Relaxed structures from a DFT study of one added water molecule (whole or as two hydroxyls) in amorphous InGaZnO4 of low density (5.24 g/cm³)

They can include metastable forms and reference structures, such as a clean host or a free molecule. Learned potentials proposed many of the starting structures, and made any amorphous part.

A periodic cell (Ga24H2In24O97Zn24), relaxed in r2SCAN:
171
Lattice="13.4749 0 0 0 13.4749 0 0 0 13.4749" pbc="T T T"
O 8.42 3.515 0.068
In 7.326 5.327 0.154
Zn 11.795 5.908 0.199
O 9.519 12.26 0.231
O 1.417 8.699 0.32
O 2.941 5.532 0.429
O 10.959 1.389 0.463
O 5.618 7.466 0.492
O 0.043 0.196 0.703
Zn 10.498 8.809 0.882
O 2.973 0.379 0.993
O 11.588 4.084 0.956
Zn 0.33 10.079 1.149
In 1.364 6.816 1.199
O 8.556 9.346 1.248
O 10.731 6.996 1.392
In 9.76 2.813 1.567
O 1.423 3.868 1.732
Ga 1.403 13.01 1.704
Zn 12.003 0.684 1.918
O 12.103 9.459 1.908
O 7.715 5.934 2.039
Zn 8.911 12.827 1.975
O 1.421 11.263 2.2
Zn 5.058 6.992 2.268
O 7.224 11.708 2.347
O 13.229 6.281 2.397
O 9.058 1.106 2.546
O 5.182 5.059 2.522
Zn 9.563 5.912 2.509
In 13.035 4.085 2.591
O 2.919 6.906 2.602
In 3.201 4.513 2.723
Ga 3.467 0.924 2.783
Ga 8.298 10.251 2.84
O 9.586 4.039 3.21
O 12.477 12.758 3.204
O 12.051 2.15 3.258
In 11.856 7.6 3.331
O 1.881 0.183 3.371
O 9.664 11.466 3.361
O 3.66 2.589 3.459
In 11.762 10.863 3.486
O 4.965 0.203 3.577
In 6.975 4.72 3.592
Ga 6.216 12.367 3.714
O 6.763 2.749 3.889
O 10.168 6.673 4.134
Zn 8.241 1.608 4.19
O 5.003 7.567 4.162
In 1.387 11.791 4.311
Ga 3.188 7.151 4.391
O 10.986 9.241 4.402
O 8.02 9.307 4.415
O 5.485 10.876 4.514
Zn 5.178 2.045 4.575
O 0.101 10.191 4.605
O 12.941 4.319 4.68
In 10.858 3.389 4.833
O 2.856 5.353 4.799
In 12.318 0.569 4.873
O 7.483 13.144 4.974
O 7.675 5.63 5.328
O 12.907 7.339 5.31
In 6.162 8.832 5.269
Zn 9.249 12.124 5.262
O 2.277 8.305 5.43
Ga 9.581 9.197 5.524
O 9.273 2.311 5.615
Ga 0.487 8.78 5.702
O 0.41 13.029 5.745
Ga 9.423 6.158 5.771
Ga 12.523 5.674 5.937
O 2.791 11.725 5.944
O 10.717 13.151 5.852
Ga 4.527 11.217 6.036
O 10.81 5.023 6.207
O 12.107 2.118 6.254
Zn 0.246 3.147 6.33
Ga 3.129 4.627 6.437
O 5.533 1.498 6.466
O 4.955 4.386 6.627
O 9.713 7.795 6.637
O 9.453 10.674 6.642
Ga 6.755 0.127 6.652
O 2.221 2.992 6.722
O 4.709 9.515 6.701
O 6.84 7.781 7.024
In 10.055 1.186 7.132
O 5.696 12.161 7.133
In 6.629 5.64 7.203
Zn 2.892 8.898 7.184
O 13.418 4.843 7.306
In 1.625 12.834 7.303
O 0.941 9.263 7.465
Ga 5.54 2.904 7.643
O 8.149 0.319 7.799
O 8.679 5.757 7.922
O 2.629 5.58 7.967
O 7.112 3.646 8.051
Zn 8.652 7.689 8.206
Zn 5.607 8.397 8.368
Zn 10.199 10.805 8.375
Ga 2.647 2.405 8.456
O 10.057 2.835 8.584
O 2.512 0.596 8.672
Ga 8.768 4.126 8.736
Ga 1.001 5.003 8.758
O 3.668 8.393 8.874
Ga 5.588 11.588 8.895
O 0.675 12.06 9.018
O 10.413 0.131 9.103
O 4.358 2.805 9.077
O 3.804 11.362 9.146
O 5.749 6.42 9.281
In 0.402 9.944 9.289
O 6.299 9.933 9.356
O 1.438 3.333 9.473
O 11.836 10.646 9.501
Zn 12.291 12.804 9.525
Ga 8.449 13.119 9.545
O 12.729 1.275 9.585
In 3.526 6.504 9.627
Ga 11.018 1.85 9.793
O 8.948 11.314 9.796
O 6.548 12.801 9.841
O 0.699 6.316 9.936
O 8.853 8.397 9.935
Ga 7.864 9.898 10.347
In 2.488 12.527 10.255
Zn 3.809 9.691 10.359
O 8.339 4.463 10.503
Zn 0.55 2.085 10.678
Zn 7.035 5.947 10.697
O 1.933 10.382 10.819
Zn 5.748 0.512 11.034
O 3.342 5.162 11.149
O 13.394 8.677 11.128
O 8.496 0.61 11.182
In 4.638 3.541 11.17
Ga 13.098 6.756 11.309
O 6.201 2.256 11.475
O 10.543 2.321 11.501
Zn 9.729 7.535 11.519
O 3.186 7.987 11.529
In 8.268 2.72 11.616
In 11.862 10.332 11.633
O 11.85 12.669 11.579
O 4.034 13.289 11.616
O 1.376 0.192 11.716
O 11.345 6.542 11.78
O 4.761 10.576 11.95
Ga 1.633 8.983 12.024
H 4.606 11.543 12.005
O 7.324 9.933 12.122
H 5.743 10.412 12.056
O 5.835 5.12 12.177
O 0.159 3 12.264
O 8.029 6.875 12.302
In 10.166 0.222 12.389
O 3.123 2.64 12.379
O 10.28 9.378 12.472
Ga 13.419 12.799 12.585
Ga 2.949 0.864 12.691
In 4.244 6.53 12.68
Zn 11.885 2.868 12.909
O 0.276 5.996 12.929
O 13.441 10.977 12.866
In 1.668 4.151 13.004
Zn 8.76 10.674 13.142
Zn 7.223 8.373 13.389

A periodic cell (Ga24H2In24O97Zn24), relaxed in HSE06:
171
Lattice="13.4749 0 0 0 13.4749 0 0 0 13.4749" pbc="T T T"
O 8.461 3.489 0.049
In 7.372 5.282 0.129
Zn 11.769 5.903 0.21
O 9.466 12.284 0.218
O 1.395 8.674 0.304
O 2.9 5.552 0.392
O 10.988 1.362 0.476
O 5.548 7.517 0.474
O 0.094 0.149 0.713
O 11.615 4.062 0.928
Zn 10.487 8.805 0.893
O 3.004 0.367 0.984
In 1.323 6.805 1.189
Zn 0.334 10.062 1.151
O 8.544 9.351 1.254
O 10.702 6.991 1.401
In 9.791 2.795 1.557
Ga 1.463 12.961 1.696
O 1.404 3.894 1.762
Zn 12.085 0.685 1.922
O 12.099 9.456 1.921
O 7.707 5.821 2.027
Zn 8.883 12.845 1.973
Zn 4.941 7.043 2.226
O 1.434 11.231 2.221
O 13.191 6.282 2.391
O 7.214 11.709 2.358
O 8.99 1.139 2.514
O 5.094 5.117 2.55
Zn 9.549 5.881 2.53
In 12.998 4.088 2.591
O 2.85 6.908 2.611
Ga 3.487 0.922 2.771
In 3.152 4.509 2.776
Ga 8.297 10.262 2.842
O 9.784 4.026 3.182
O 12.484 12.737 3.231
O 12.116 2.122 3.271
In 11.822 7.596 3.33
O 1.926 0.145 3.357
O 3.663 2.586 3.446
O 9.663 11.473 3.354
In 11.76 10.857 3.487
O 4.996 0.226 3.554
In 6.838 4.799 3.621
Ga 6.222 12.374 3.726
O 6.754 2.828 3.919
O 10.104 6.734 4.123
O 4.964 7.611 4.135
Zn 8.24 1.686 4.172
In 1.376 11.798 4.323
Ga 3.163 7.163 4.389
O 10.981 9.248 4.399
O 8.002 9.329 4.418
O 5.473 10.898 4.526
Zn 5.192 2.037 4.566
O 0.09 10.217 4.647
O 12.965 4.326 4.671
O 2.864 5.364 4.818
In 12.321 0.561 4.882
In 10.907 3.377 4.856
O 7.478 13.149 4.985
In 6.141 8.844 5.245
O 7.667 5.629 5.325
O 12.897 7.349 5.298
Zn 9.256 12.13 5.26
O 2.255 8.293 5.446
Ga 9.573 9.195 5.514
O 9.306 2.312 5.602
Ga 0.473 8.786 5.713
O 0.443 13.075 5.741
Ga 9.422 6.166 5.756
Ga 12.545 5.681 5.926
O 10.72 13.165 5.86
Ga 4.516 11.228 6.046
O 2.781 11.73 5.957
O 12.13 2.12 6.246
O 10.826 5.049 6.169
Zn 0.27 3.155 6.314
O 5.545 1.512 6.471
Ga 3.136 4.635 6.452
O 9.701 7.798 6.63
O 9.476 10.672 6.63
Ga 6.75 0.129 6.656
O 2.25 2.996 6.727
O 4.959 4.415 6.655
O 4.695 9.519 6.684
O 6.826 7.779 6.985
In 10.04 1.185 7.128
O 5.673 12.178 7.147
In 6.653 5.646 7.206
Zn 2.882 8.879 7.198
O 13.455 4.854 7.278
In 1.625 12.842 7.306
O 0.927 9.241 7.484
Ga 5.546 2.917 7.645
O 8.147 0.319 7.8
O 8.695 5.746 7.92
O 7.123 3.65 8.034
O 2.633 5.594 7.973
Zn 8.673 7.671 8.211
Zn 5.628 8.452 8.32
Zn 10.205 10.815 8.372
Ga 2.666 2.403 8.458
O 10.056 2.824 8.581
O 2.507 0.595 8.673
Ga 8.77 4.115 8.732
Ga 1.002 5.016 8.757
O 3.711 8.373 8.869
Ga 5.588 11.604 8.909
O 0.685 12.054 9.007
O 10.417 0.126 9.088
O 4.372 2.806 9.083
O 3.815 11.357 9.18
O 5.814 6.407 9.256
In 0.395 9.944 9.291
O 6.314 9.955 9.343
O 1.451 3.341 9.452
O 11.847 10.646 9.518
Zn 12.302 12.807 9.542
Ga 8.454 13.119 9.543
O 12.723 1.277 9.596
In 3.654 6.468 9.564
Ga 11.009 1.834 9.789
O 8.944 11.314 9.782
O 6.555 12.816 9.843
O 0.586 6.286 9.92
O 8.845 8.4 9.934
Ga 7.866 9.904 10.344
In 2.488 12.518 10.254
Zn 3.797 9.672 10.373
O 8.336 4.426 10.501
Zn 0.543 2.123 10.653
Zn 7.045 5.919 10.714
O 1.913 10.364 10.808
Zn 5.753 0.503 11.059
O 3.418 5.182 11.099
O 13.381 8.665 11.128
O 8.524 0.608 11.177
In 4.645 3.528 11.2
Ga 13.057 6.743 11.318
O 6.207 2.252 11.494
O 10.552 2.299 11.5
Zn 9.712 7.552 11.528
O 3.186 7.992 11.525
In 8.276 2.694 11.613
In 11.875 10.314 11.636
O 11.856 12.666 11.596
O 4.033 13.291 11.614
O 1.391 0.156 11.723
O 11.312 6.543 11.797
Ga 1.624 8.955 12.011
O 4.767 10.581 11.963
H 4.608 11.542 12.016
O 7.321 9.929 12.113
H 5.744 10.416 12.066
O 5.842 5.113 12.208
O 0.186 2.959 12.284
O 8.017 6.866 12.32
In 10.178 0.215 12.402
O 3.123 2.644 12.396
O 10.288 9.395 12.481
Ga 13.431 12.78 12.588
Ga 2.949 0.86 12.685
In 4.227 6.528 12.663
Zn 11.893 2.848 12.894
O 0.246 5.978 12.93
O 13.43 10.964 12.869
In 1.643 4.127 13.06
Zn 8.751 10.667 13.153
Zn 7.182 8.371 13.384
